Relaxed structures from a DFT study of perovskite SrTiO3 with 3 Ba for Sr in 4 formula units; lowest arrangement found, (001) film at -3% biaxial strain

They can include metastable forms, forms that only their symmetry keeps from distorting, and reference structures, such as a clean host or a free molecule. Many lattices were held, and may come from another functional. Learned potentials proposed many of the starting structures, and made any amorphous part.

A crystal, started in the perovskite structure (Ba3SrTi4O12), relaxed in PBEsol while clamped as a (001) film:
{"group": "P4mm", "cell": {"a": 5.44, "c": 8.322}, "sites": [["Ba", "1a", 0, 0, 0.0066], ["Ba", "1a", 0, 0, 0.5083], ["Ba", "1b", 0.5, 0.5, 0.5083], ["O", "2c", 0, 0.5, 0.4822], ["O", "2c", 0, 0.5, 0.9883], ["O", "4d", 0.2505, 0.2505, 0.7449], ["O", "4d", 0.2523, 0.2523, 0.2369], ["Sr", "1b", 0.5, 0.5, 0.0169], ["Ti", "2c", 0, 0.5, 0.2626], ["Ti", "2c", 0, 0.5, 0.7704]]}

A crystal, started in the perovskite structure (Ba3SrTi4O12), relaxed in r2SCAN+rVV10 while clamped as a (001) film:
{"group": "P4mm", "cell": {"a": 5.457, "c": 8.336}, "sites": [["Ba", "1a", 0, 0, 0.006], ["Ba", "1a", 0, 0, 0.5071], ["Ba", "1b", 0.5, 0.5, 0.5072], ["O", "2c", 0, 0.5, 0.4817], ["O", "2c", 0, 0.5, 0.9882], ["O", "4d", 0.2508, 0.2508, 0.7462], ["O", "4d", 0.2524, 0.2524, 0.2374], ["Sr", "1b", 0.5, 0.5, 0.0146], ["Ti", "2c", 0, 0.5, 0.2621], ["Ti", "2c", 0, 0.5, 0.7706]]}

A crystal, started in the perovskite structure (Ba3SrTi4O12), relaxed in LDA while clamped as a (001) film:
{"group": "P4mm", "cell": {"a": 5.384, "c": 8.189}, "sites": [["Ba", "1a", 0, 0, 0.0053], ["Ba", "1a", 0, 0, 0.5067], ["Ba", "1b", 0.5, 0.5, 0.5067], ["O", "2c", 0, 0.5, 0.4853], ["O", "2c", 0, 0.5, 0.9904], ["O", "4d", 0.2508, 0.2508, 0.7454], ["O", "4d", 0.2524, 0.2524, 0.2374], ["Sr", "1b", 0.5, 0.5, 0.014], ["Ti", "2c", 0, 0.5, 0.2611], ["Ti", "2c", 0, 0.5, 0.7684]]}
